Relaxed structures: amorphous SiO2/HfO2 with an oxide layer of 75% C and 25% Ge

Each slab has the added oxide between SiO2 below and HfO2 above. Learned potentials melted, quenched and relaxed it. DFT then relaxed only its middle, for up to 12 steps.

A slab (C6Ge2Hf24O112Si24), relaxed in r2SCAN:
168
Lattice="10.5 0 0 0 10.5 0 0 0 30" pbc="T T F"
O 1.223 1.496 5.286
O 0.797 4.043 5.279
O 8.543 4.627 5.255
O 10.306 6.548 5.277
O 5.775 4.204 5.515
O 3.434 2.932 5.57
O 0.224 9.252 5.614
Si 10.056 5 5.759
Si 1.808 2.898 5.894
Si 1.114 0.074 6.067
Si 7.151 4.893 6.079
O 6.842 6.506 6.111
O 2.092 7.518 6.107
O 2.669 10.062 6.12
Si 0.482 7.724 6.159
O 4.549 8.046 6.417
Si 4.738 3.371 6.473
Si 3.081 8.616 6.754
Si 5.918 7.465 7.048
O 5.706 2.26 7.243
O 0.391 0.531 7.435
O 10.038 4.964 7.39
O 1.788 3.089 7.532
O 7.397 4.171 7.525
O 6.677 8.809 7.529
O 8.363 1.619 7.62
O 4.088 4.281 7.669
O 0.072 7.45 7.734
Si 7.131 2.637 8.01
Si 9.507 0.617 8.242
O 5.611 6.534 8.34
O 2.691 8.867 8.32
O 8.942 9.605 8.347
Si 2.647 4.184 8.404
O 1.87 5.605 8.394
Si 0.286 5.98 8.415
Si 7.537 9.067 8.875
O 4.494 10.252 9.525
O 7.071 2.632 9.623
O 9.94 1.062 9.704
O 7.5 7.69 9.725
Si 2.99 9.661 9.68
Si 6.297 6.589 9.792
O 10.214 5.783 9.915
O 6.973 10.16 9.928
O 2.8 3.775 9.954
O 2.167 0.448 10.27
O 7.041 5.298 10.383
Si 5.582 10.424 10.705
O 5.045 6.866 10.774
O 9.878 3.301 10.884
O 2.906 8.548 10.856
Si 9.797 1.705 11.148
Si 7.021 2.254 11.199
Si 10.191 4.84 11.242
O 5.676 1.387 11.376
Si 2.604 3.986 11.553
O 8.314 1.397 11.713
Si 2.042 0.932 11.841
O 1.19 4.768 11.893
O 5.172 9.451 11.928
Si 7.331 5.062 11.97
O 10.309 8.361 12.015
O 0.44 1.091 12.116
O 2.631 2.445 12.121
O 3.786 4.94 12.145
O 6.982 3.512 12.198
O 8.939 5.362 12.192
Si 3.657 8.932 12.247
Si 4.707 6.281 12.255
C 9.231 8.414 12.441
O 6.216 5.91 12.834
O 2.787 10.261 12.755
O 8.151 8.466 12.866
O 3.911 7.507 13.028
O 0.13 2.879 14.635
O 9.257 0.048 14.81
C 1.027 3.59 14.849
O 4.817 4.037 14.763
C 8.123 0.153 15.006
O 1.909 4.319 15.031
O 6.971 0.233 15.189
C 5.093 4.336 15.841
O 9.706 5.377 16.118
C 10.193 6.432 16.179
O 0.175 7.488 16.183
O 7.522 7.663 16.388
C 6.428 8.027 16.535
O 8.328 2.371 16.577
O 5.337 8.403 16.64
O 4.718 1.687 16.841
O 1.554 1.823 16.93
O 5.402 4.675 16.915
Hf 6.718 1.521 17.445
Hf 9.985 1.623 17.438
Ge 3.16 1.877 17.667
O 8.376 0.194 17.768
O 3.522 3.149 18.845
O 6.813 2.94 18.885
O 9.881 2.899 18.863
O 2.945 0.723 19.018
O 0.028 0.462 19.134
O 6.097 0.474 19.102
O 9.947 5.671 19.097
O 3.765 5.908 19.078
O 10.474 8.459 19.119
O 6.839 5.557 19.223
O 6.791 8.577 19.326
O 3.637 8.807 19.346
Hf 5.037 4.486 19.446
Hf 8.534 4.391 19.524
Hf 8.748 9.475 19.456
Hf 1.678 9.587 19.584
Ge 5.241 9.42 19.909
Hf 10.478 6.802 20.636
Hf 6.692 1.719 20.727
Hf 10.299 1.818 20.728
Hf 3.164 1.901 20.743
Hf 3.359 6.909 20.726
Hf 6.913 6.947 20.763
O 1.471 2.828 20.857
O 8.473 2.833 20.943
O 5.033 2.864 20.885
O 8.682 7.97 20.867
O 1.677 8.098 20.875
O 8.506 0.269 20.987
O 5.175 8.037 21.122
O 5.032 0.223 21.19
O 1.607 0.285 21.186
O 5.101 5.499 21.206
O 8.545 5.481 21.228
O 1.631 5.665 21.2
O 3.321 1.416 22.83
O 6.827 1.416 22.83
O 10.315 1.419 22.835
O 3.331 6.671 22.835
O 6.825 6.669 22.839
O 10.325 6.671 22.844
O 3.325 4.142 23.021
O 6.825 4.141 23.03
O 10.322 4.145 23.033
O 3.321 9.39 23.029
O 6.825 9.388 23.031
O 10.32 9.391 23.036
Hf 1.571 0.008 23.319
Hf 5.074 0.004 23.313
Hf 8.571 0.008 23.319
Hf 1.576 5.261 23.32
Hf 5.075 5.26 23.318
Hf 8.572 5.261 23.326
Hf 3.323 2.673 24.412
Hf 6.822 2.668 24.416
Hf 10.321 2.673 24.42
Hf 3.324 7.922 24.422
Hf 6.823 7.921 24.426
Hf 10.322 7.924 24.429
O 1.571 1.381 24.786
O 5.074 1.377 24.782
O 8.569 1.378 24.793
O 1.576 3.821 24.842
O 5.07 3.819 24.842
O 8.57 3.82 24.85
O 1.581 6.629 24.794
O 5.074 6.626 24.795
O 8.572 6.628 24.801
O 1.572 9.072 24.85
O 5.072 9.07 24.846
O 8.57 9.072 24.854

A slab (C6Ge2Hf24O112Si24), relaxed in r2SCAN:
168
Lattice="10.5 0 0 0 10.5 0 0 0 30" pbc="T T F"
O 5.078 5.465 5.308
O 4.267 8.167 5.254
O 4.216 2.88 5.383
O 3.462 0.288 5.497
O 9.48 2.924 5.694
O 6.843 3.628 5.747
O 1.594 2.156 5.776
Si 5.203 6.975 5.933
O 1.657 8.867 5.893
Si 5.261 3.991 6.008
O 6.788 7.422 6.036
Si 3.259 9.254 6.004
O 10.28 0.239 6.13
Si 3.172 1.799 6.053
O 8.656 5.58 6.217
Si 0.085 1.847 6.326
Si 8.335 3.964 6.321
O 9.494 8.159 6.266
Si 0.212 9.227 6.617
Si 8.275 7.118 6.697
O 4.516 6.729 7.373
O 4.916 3.97 7.62
O 3.715 9.208 7.575
O 3.427 1.845 7.664
O 0.013 2.103 7.927
O 8.313 3.641 7.902
O 0.502 9.185 8.235
O 8.092 7.309 8.318
Si 3.869 7.798 8.373
Si 4.4 2.756 8.593
Si 9.313 2.744 8.795
O 2.362 7.375 8.801
O 5.733 1.923 8.988
Si 1.055 8.132 9.348
O 8.32 1.778 9.629
O 10.368 7.062 9.595
O 4.935 7.899 9.56
O 10.087 3.685 9.835
Si 8.767 7.1 9.839
O 3.632 3.151 9.966
Si 6.813 2.126 10.145
O 8.2 5.687 10.375
O 6.603 3.669 10.675
O 1.564 8.792 10.742
O 3.486 6.393 11.074
Si 4.774 7.387 11.075
O 6.49 0.974 11.218
O 8.566 8.111 11.151
O 1.423 2.496 11.341
Si 0.26 3.629 11.278
Si 7.02 5.119 11.322
Si 3.028 2.735 11.431
O 0.942 5.093 11.468
O 5.968 6.359 11.496
O 4.626 8.831 11.829
O 3.658 1.267 11.873
Si 2.379 5.638 11.976
O 3.141 4.166 12.33
O 9.647 3.242 12.382
Si 1.536 8.58 12.364
Si 4.063 10.25 12.496
Si 8.929 8.7 12.667
Si 6.837 0.638 12.758
O 7.513 4.701 12.808
O 1.877 7.012 12.815
O 0.029 9.017 12.754
O 7.985 10.01 12.857
O 2.605 9.664 13.028
O 7.43 2.034 13.335
Si 8.317 3.384 13.296
O 5.388 0.165 13.393
O 8.717 7.769 13.994
O 10.291 0.944 14.509
O 4.555 2.73 14.569
O 4.099 7.407 14.554
C 0.684 1.667 14.65
O 1.592 2.384 14.778
O 8.876 3.64 14.801
C 3.599 6.451 14.981
O 3.094 5.481 15.383
O 6.24 5.356 15.523
C 4.222 2.446 15.627
O 1.045 7.959 15.619
O 6.664 8.33 15.572
Ge 8.409 8.05 15.719
C 8.383 3.06 15.917
O 7.199 2.802 16.066
C 1.37 8.971 16.077
C 5.806 4.824 16.447
O 1.722 9.987 16.529
O 9.015 9.475 16.589
O 3.868 2.162 16.709
O 8.774 6.654 16.714
O 9.323 2.847 16.764
Ge 5.712 8.416 17.001
O 4.569 9.707 17.106
O 4.744 6.997 17.338
O 5.311 4.312 17.377
O 6.98 8.53 18.327
O 10.16 1.036 18.546
O 10.434 4.595 18.478
Hf 8.9 9.931 18.537
O 2.308 1.182 18.642
O 7.658 1.205 18.619
O 7.832 4.559 18.631
Hf 9.178 6.159 18.607
O 2.193 8.1 18.607
Hf 3.39 9.894 18.705
Hf 9.128 2.821 18.781
O 2.833 4.639 18.751
O 9.797 8.106 18.815
Hf 3.631 2.706 18.997
Hf 3.624 6.594 18.95
O 4.7 0.832 19.395
O 4.538 8.502 19.7
O 5.339 3.138 19.941
O 5.299 6.13 19.987
Hf 1.187 4.64 20.122
Hf 0.951 1.036 20.184
Hf 6.474 1.259 20.164
Hf 6.624 4.652 20.197
Hf 6.376 8.028 20.201
Hf 0.863 8.149 20.202
O 0.019 2.888 20.321
O 10.493 6.277 20.328
O 10.268 9.898 20.401
O 7.781 6.465 20.507
O 2.55 2.856 20.649
O 7.797 2.873 20.649
O 2.343 9.895 20.613
O 7.398 9.862 20.56
O 2.474 6.416 20.677
O 1.294 1.139 22.297
O 6.543 1.136 22.297
O 1.293 4.637 22.299
O 6.541 4.639 22.299
O 1.293 8.139 22.296
O 6.544 8.134 22.296
O 3.821 1.139 22.498
O 9.073 1.135 22.497
O 3.821 4.641 22.497
O 9.071 4.633 22.498
O 3.822 8.139 22.495
O 9.072 8.136 22.495
Hf 2.711 2.889 22.782
Hf 7.96 2.884 22.783
Hf 2.71 6.39 22.782
Hf 7.961 6.385 22.782
Hf 2.711 9.888 22.782
Hf 7.961 9.887 22.782
Hf 0.049 1.134 23.885
Hf 5.296 1.137 23.884
Hf 0.047 4.633 23.884
Hf 5.296 4.638 23.885
Hf 0.046 8.134 23.883
Hf 5.298 8.137 23.883
O 1.345 2.886 24.255
O 4.151 2.89 24.31
O 6.591 2.886 24.254
O 9.403 2.884 24.309
O 1.345 6.388 24.256
O 4.154 6.391 24.309
O 6.595 6.389 24.256
O 9.404 6.385 24.307
O 1.345 9.886 24.255
O 4.153 9.887 24.309
O 6.593 9.889 24.253
O 9.403 9.885 24.308

A slab (C6Ge2Hf24O112Si24), relaxed in r2SCAN:
168
Lattice="10.5 0 0 0 10.5 0 0 0 30" pbc="T T F"
O 6.141 0.869 5.177
O 4.824 8.987 5.298
O 6.362 3.542 5.403
O 5.346 5.989 5.355
O 8.602 1.873 5.464
O 3.577 0.885 5.797
Si 7.016 2.098 5.804
Si 4.957 0.007 5.905
O 0.947 1.643 5.938
O 10.083 3.88 5.926
O 1.465 5.712 6.031
O 9.335 6.486 5.988
Si 5.143 7.518 5.965
Si 9.977 2.309 6.272
Si 5.979 4.816 6.333
O 6.708 7.78 6.445
Si 10.425 5.354 6.483
Si 2.174 0.802 6.618
O 1.809 9.721 6.589
O 3.753 7.246 6.828
Si 7.979 6.825 6.863
O 7.331 5.355 7.052
Si 2.366 6.455 7.182
O 6.782 2.084 7.416
O 5.356 10.391 7.502
O 5.014 4.557 7.614
O 1.222 7.476 7.727
O 9.706 1.882 7.819
Si 1.21 9.049 7.937
O 10.347 5.186 8.098
O 2.41 1.189 8.214
O 8.545 7.534 8.183
O 10.334 9.829 8.212
Si 6.513 0.741 8.273
O 2.702 5.34 8.309
O 7.905 10.429 8.292
Si 9.359 0.531 8.653
Si 4.13 4.897 8.93
O 2.171 9.352 9.228
Si 2.418 0.398 9.662
Si 10.332 5.193 9.701
Si 8.366 7.24 9.737
O 6.167 1.102 9.775
O 4.559 6.238 9.782
O 4.149 3.721 10.054
O 8.841 5.733 10.085
O 6.823 7.328 10.119
O 9.256 0.866 10.211
O 0.14 3.711 10.29
O 3.768 0.567 10.497
O 0.782 6.219 10.586
O 9.165 8.374 10.558
O 1.265 0.849 10.709
Si 5.726 6.447 10.886
Si 5.239 0.862 11.054
O 6.173 4.913 11.272
Si 10.312 0.821 11.418
Si 4.983 3.793 11.485
O 5.351 2.264 11.873
Si 0.306 3.505 11.91
O 5.749 10.101 11.92
Si 0.554 6.25 12.222
O 5.416 7.412 12.175
Si 9.26 8.642 12.155
O 10.079 2.135 12.327
O 1.847 3.374 12.4
O 10.009 10.055 12.366
O 10.232 4.87 12.572
Si 6.155 8.762 12.722
O 4.26 4.458 12.768
O 10.198 7.49 12.782
O 7.762 8.606 12.775
O 1.992 6.171 12.965
Ge 2.645 4.589 13.375
O 5.585 9.074 14.232
O 3.071 0.763 14.367
O 6.774 3.14 14.622
C 6.102 3.976 15.071
O 2.634 4.384 15.071
C 3.56 1.18 15.334
O 9.714 4.732 15.291
O 9.254 10.037 15.364
C 9.874 0.51 15.503
O 5.449 4.828 15.53
C 5.605 8.734 15.519
O 10.484 1.493 15.634
O 6.496 7.721 15.767
O 4.046 1.618 16.297
C 9.239 4.393 16.29
O 2.669 7.46 16.343
O 4.964 9.3 16.355
Hf 2.728 5.484 16.727
C 6.437 7.003 16.962
O 8.714 4.056 17.278
O 7.568 6.588 17.331
O 5.333 6.763 17.463
O 1.038 5.198 17.582
O 1.12 9.7 17.614
Ge 2.365 8.489 17.693
O 3.741 4.811 18.253
O 3.389 9.432 18.83
O 10.326 1.7 19.047
O 5.937 1.947 18.995
O 2.37 7.196 18.986
O 9.924 7.182 19.146
Hf 1.31 0.477 19.198
O 2.983 1.576 19.194
O 6.408 9.78 19.159
Hf 4.835 0.349 19.438
Hf 8.195 6.045 19.355
Hf 5.012 5.628 19.527
Hf 0.886 5.713 19.486
O 6.804 4.575 19.58
O 6.481 7.102 19.673
O 9.599 4.639 19.901
O 1.506 4.076 20.466
O 1.19 9.453 20.542
Hf 6.396 2.851 20.606
Hf 10.084 2.804 20.652
Hf 3.002 8.265 20.75
Hf 3.031 2.851 20.777
O 4.629 4.08 20.789
Hf 6.659 8.728 20.775
Hf 9.976 8.33 20.85
O 8.479 9.543 20.915
O 4.672 9.437 21.049
O 8.244 2.119 21.133
O 4.299 6.739 21.065
O 4.764 1.546 21.229
O 1.269 1.605 21.229
O 1.216 6.904 21.241
O 8.399 6.873 21.232
O 2.98 2.798 22.869
O 6.488 2.795 22.868
O 9.986 2.796 22.871
O 2.98 8.047 22.866
O 6.488 8.046 22.863
O 9.985 8.045 22.866
O 2.988 0.273 23.06
O 6.489 0.27 23.061
O 9.989 0.269 23.06
O 2.987 5.521 23.061
O 6.49 5.519 23.055
O 9.991 5.517 23.062
Hf 4.74 6.637 23.347
Hf 8.24 6.636 23.349
Hf 1.238 1.39 23.353
Hf 4.739 1.387 23.352
Hf 8.24 1.387 23.353
Hf 1.238 6.638 23.352
Hf 6.49 4.053 24.448
Hf 2.987 9.304 24.45
Hf 6.489 9.3 24.449
Hf 2.988 4.055 24.452
Hf 9.989 4.052 24.455
Hf 9.988 9.3 24.451
O 1.237 2.762 24.825
O 4.737 2.763 24.82
O 8.239 2.76 24.823
O 1.236 8.012 24.821
O 4.738 8.011 24.815
O 8.238 8.008 24.818
O 1.241 5.204 24.882
O 4.741 5.203 24.875
O 8.237 5.202 24.878
O 8.239 10.45 24.88
O 1.239 10.453 24.88
O 4.738 10.451 24.878

A slab (C6Ge2Hf24O112Si24), relaxed in r2SCAN:
168
Lattice="10.5 0 0 0 10.5 0 0 0 30" pbc="T T F"
O 1.266 4.502 5.236
O 0.423 7.21 5.345
O 9.204 5.132 5.413
O 2.024 1.841 5.562
O 6.231 4.824 5.601
O 1.295 9.807 5.629
O 7.524 7.031 5.67
Si 0.225 5.643 5.801
O 9.134 9.117 5.784
O 6.347 9.361 5.751
O 3.734 3.728 5.945
Si 7.704 5.474 6.008
Si 2.143 3.384 6.065
Si 0.193 8.676 6.069
Si 7.675 8.526 6.231
O 3.873 10.435 6.153
Si 2.305 0.413 6.295
Si 4.957 4.532 6.63
Si 5.14 9.681 6.826
O 4.251 5.845 7.268
O 0.579 5.734 7.394
O 1.551 3.405 7.607
O 7.866 5.01 7.556
O 4.654 8.32 7.565
O 0.396 8.59 7.661
O 5.615 3.677 7.846
O 2.048 0.667 7.879
O 7.579 8.41 7.857
O 5.914 10.472 8.028
O 7.849 2.363 8.295
Si 7.139 3.821 8.375
Si 4.088 7.032 8.355
Si 1.022 4.642 8.519
O 2.556 7.418 8.706
Si 7.001 9.549 8.851
Si 1.189 8.236 9.009
O 8.214 0.021 9.249
Si 2.136 0.56 9.475
O 10.244 4.678 9.542
O 2.251 4.959 9.551
Si 7.785 1.506 9.676
O 4.907 6.609 9.689
O 3.658 1.004 9.844
O 1.661 9.558 9.814
O 7.219 4.19 9.93
O 0.117 7.365 9.85
O 6.5 8.88 10.216
O 6.263 1.528 10.326
O 1.186 1.548 10.355
Si 10.164 5.995 10.562
O 8.833 1.948 10.786
Si 4.834 1.111 10.932
O 8.663 6.048 11.141
Si 2.204 5.052 11.191
Si 4.945 6.369 11.306
Si 7.561 4.858 11.353
O 0.811 5.723 11.685
O 3.505 5.797 11.743
O 4.867 10.219 11.713
Si 1.376 2.196 11.825
O 2.203 3.56 11.757
O 6.13 5.406 11.821
Si 6.005 9.076 11.752
O 5.21 7.732 12.105
O 4.481 2.171 12.169
Si 8.906 2.356 12.343
O 2.176 8.494 12.315
O 8.179 3.808 12.415
O 0.011 2.412 12.633
O 2.471 1.279 12.691
O 7.153 9.475 12.787
O 9.929 8.328 13.044
C 3.605 1.862 13.111
C 2.887 8.63 13.22
O 8.243 1.309 13.33
C 9.322 7.593 13.71
Si 7.382 0.087 13.999
O 3.601 8.754 14.123
O 3.79 2.096 14.285
O 8.721 6.83 14.347
O 5.974 0.652 14.475
O 2.655 5.326 15.137
O 8.265 9.854 15.137
C 1.955 6.232 15.328
O 9.04 4.003 15.367
O 1.238 7.136 15.484
O 2.88 0.083 16.002
Hf 4.664 0.919 15.983
C 9.8 3.492 16.064
O 0.047 10.461 16.354
O 6.54 7.686 16.578
C 5.442 8.355 16.62
O 0.114 2.99 16.747
O 4.298 7.777 16.685
O 5.51 9.63 16.713
Ge 8.799 10.442 16.723
O 7.764 1.397 16.826
O 4.314 2.525 16.984
Ge 1.604 10.231 17.093
O 8.54 9.224 17.988
O 2.009 8.897 18.172
O 2.325 6.036 18.408
O 8.888 6.33 18.406
O 1.741 0.883 18.463
Hf 7.42 7.539 18.477
O 5.56 0.967 18.592
Hf 3.527 7.497 18.605
O 9.302 0.995 18.72
Hf 7.409 2.138 18.683
O 2.12 3.334 18.8
O 5.509 6.741 18.75
Hf 4.037 2.556 18.958
O 8.867 3.526 18.974
Hf 0.297 2.461 19.095
O 5.995 3.6 19.071
O 3.855 9.129 19.926
O 7.133 8.978 20.029
Hf 2.071 5.011 20.095
Hf 5.482 5.285 20.14
Hf 9.278 5.295 20.071
Hf 1.92 10.13 20.112
Hf 8.99 10.071 20.082
O 0.21 9.177 20.22
Hf 5.493 10.269 20.177
O 0.327 3.921 20.428
O 3.897 4.013 20.37
O 7.348 1.117 20.514
O 3.817 1.155 20.538
O 7.37 6.151 20.533
O 0.491 1.203 20.645
O 0.386 6.375 20.588
O 3.748 6.492 20.564
O 2.087 5.247 22.223
O 5.59 5.239 22.226
O 9.087 5.243 22.223
O 2.082 10.493 22.223
O 5.588 10.49 22.228
O 9.078 10.493 22.226
O 2.087 2.518 22.424
O 5.588 2.514 22.431
O 9.085 2.518 22.427
O 2.085 7.77 22.409
O 5.584 7.764 22.416
O 9.082 7.767 22.413
Hf 0.334 1.403 22.712
Hf 3.835 1.403 22.718
Hf 7.336 1.401 22.72
Hf 7.334 6.648 22.706
Hf 0.334 6.653 22.701
Hf 3.833 6.651 22.706
Hf 2.087 3.989 23.809
Hf 5.589 3.986 23.813
Hf 9.089 3.989 23.811
Hf 2.083 9.234 23.802
Hf 5.585 9.231 23.806
Hf 9.083 9.232 23.805
O 0.33 0.023 24.177
O 3.83 0.022 24.181
O 7.333 0.02 24.186
O 0.338 2.837 24.24
O 3.836 2.837 24.245
O 7.338 2.835 24.247
O 0.336 5.278 24.174
O 3.834 5.277 24.178
O 7.339 5.276 24.181
O 0.335 8.082 24.228
O 3.832 8.082 24.232
O 7.334 8.08 24.233

A slab (C6Ge2Hf24O112Si24), relaxed in r2SCAN:
168
Lattice="10.5 0 0 0 10.5 0 0 0 30" pbc="T T F"
O 4.432 2.27 5.262
O 1.666 3.479 5.378
O 6.175 0.134 5.547
O 9.395 3.806 5.606
O 7.003 2.709 5.679
O 8.606 9.774 5.931
Si 5.783 1.675 5.989
Si 3.135 2.977 5.995
O 7.207 5.324 6.222
O 6.801 7.912 6.204
Si 0.353 3.848 6.33
Si 7.929 3.869 6.332
O 0.163 8.031 6.253
Si 7.053 9.508 6.373
O 0.58 0.2 6.487
O 3.737 4.37 6.56
O 2.503 6.864 6.706
Si 10.016 9.482 6.67
O 0.433 5.36 6.947
O 2.725 1.775 7
Si 6.63 6.561 7.108
Si 0.928 6.899 7.16
Si 3.577 5.791 7.306
O 5.041 6.431 7.397
Si 1.262 1.297 7.49
O 0.365 2.667 7.477
O 5.627 1.62 7.623
O 8.175 3.65 7.919
O 6.676 9.743 7.946
O 9.646 9.429 8.238
O 7.392 6.573 8.553
Si 6.426 0.661 8.681
O 2.892 5.455 8.737
O 0.65 7.372 8.715
O 1.536 0.612 8.918
O 7.923 1.244 8.944
Si 7.978 2.815 9.29
Si 10.219 8.548 9.456
O 6.515 3.115 10.028
O 5.594 0.66 10.06
Si 7.969 6.636 10.079
O 8.947 7.911 10.229
O 9.195 2.947 10.346
Si 3.219 5.526 10.283
Si 1.366 0.41 10.519
O 4.783 5.224 10.544
O 8.897 5.389 10.502
O 0.398 9.583 10.532
Si 5.552 2.062 10.891
O 2.328 4.377 10.912
O 2.919 6.999 10.911
O 1.272 1.985 10.969
O 3.996 2.423 11.143
O 6.799 6.627 11.207
Si 9.3 4.14 11.435
Si 2.496 2.913 11.538
O 2.458 0.024 11.647
Si 5.631 5.695 11.839
O 4.469 9.061 12.066
O 0.169 4.357 12.24
Si 3.647 7.644 12.207
O 6.292 1.924 12.325
O 8.296 3.793 12.666
O 5.91 4.449 12.796
O 4.661 6.563 12.809
Si 3.216 9.795 12.854
O 2.252 3.101 13.147
Si 6.855 3.196 13.156
O 2.524 8.314 13.2
O 8.023 9.212 13.475
Si 0.743 3.545 13.555
C 7.951 8.065 13.62
O 7.894 6.917 13.781
O 10.258 2.305 13.875
O 3.493 0.159 14.162
O 0.098 7.609 14.412
O 7.142 2.814 14.672
O 0.431 4.451 14.889
C 0.981 7.111 14.955
O 0.462 10.218 15.125
Hf 9.038 3.178 15.201
C 9.962 0.248 15.337
O 5.604 7.418 15.513
O 8.934 0.759 15.578
O 4.922 5.226 15.618
C 5.267 6.315 15.567
O 1.828 6.573 15.562
Ge 3.539 0.037 15.923
O 8.338 4.984 16.01
O 5.392 0.454 16.195
O 3.223 8.957 16.525
O 2.906 1.441 16.619
O 10.06 2.982 16.859
C 8.428 5.849 16.945
Hf 0.883 4.723 16.996
O 2.558 3.919 17.246
C 5.615 1.091 17.257
O 9.631 6.261 17.292
O 6.634 1.833 17.398
O 7.399 6.285 17.509
O 4.797 1.038 18.293
O 1.54 6.431 18.292
Hf 3.181 8.035 18.344
O 4.659 6.499 18.43
O 1.273 9.024 18.434
O 8.685 0.748 18.498
Hf 3.077 2.426 18.486
O 5.062 8.98 18.464
O 1.318 1.464 18.714
O 8.409 8.458 18.708
Hf 9.868 2.318 18.829
O 0.379 4.145 18.931
Hf 6.518 7.646 18.914
Hf 10.284 7.743 18.898
Ge 6.749 2.588 19.133
O 5.309 3.546 19.096
O 8.208 3.447 19.182
O 2.984 3.99 19.919
Hf 4.684 5.271 20.023
O 3.141 9.211 20.048
Hf 1.402 10.418 20.041
Hf 1.472 5.327 20.122
Hf 8.446 10.138 20.093
Hf 4.88 10.284 20.082
O 3.255 1.217 20.411
O 6.598 1.302 20.358
O 6.38 6.423 20.444
O 6.619 9.198 20.373
O 10.223 9.22 20.363
O 3.102 6.539 20.526
O 10.346 6.564 20.464
O 10.119 1.277 20.587
O 1.382 0.071 22.176
O 4.884 0.074 22.176
O 8.39 0.07 22.177
O 1.381 5.32 22.177
O 4.88 5.323 22.175
O 8.39 5.322 22.177
O 1.382 2.599 22.373
O 4.879 2.602 22.369
O 8.38 2.599 22.374
O 1.379 7.849 22.376
O 8.376 7.848 22.375
O 4.878 7.85 22.373
Hf 3.13 1.487 22.66
Hf 6.628 1.489 22.661
Hf 10.131 1.486 22.66
Hf 3.128 6.738 22.662
Hf 6.627 6.737 22.663
Hf 10.128 6.736 22.663
Hf 1.382 4.072 23.762
Hf 4.879 4.073 23.76
Hf 8.383 4.072 23.761
Hf 1.379 9.323 23.762
Hf 4.879 9.323 23.761
Hf 8.38 9.322 23.762
O 3.129 0.118 24.133
O 6.631 0.117 24.131
O 10.131 0.116 24.134
O 3.129 5.368 24.134
O 6.63 5.366 24.132
O 10.132 5.367 24.136
O 3.131 2.927 24.186
O 6.628 2.928 24.186
O 10.131 2.926 24.184
O 3.13 8.178 24.187
O 6.625 8.176 24.189
O 10.127 8.176 24.186
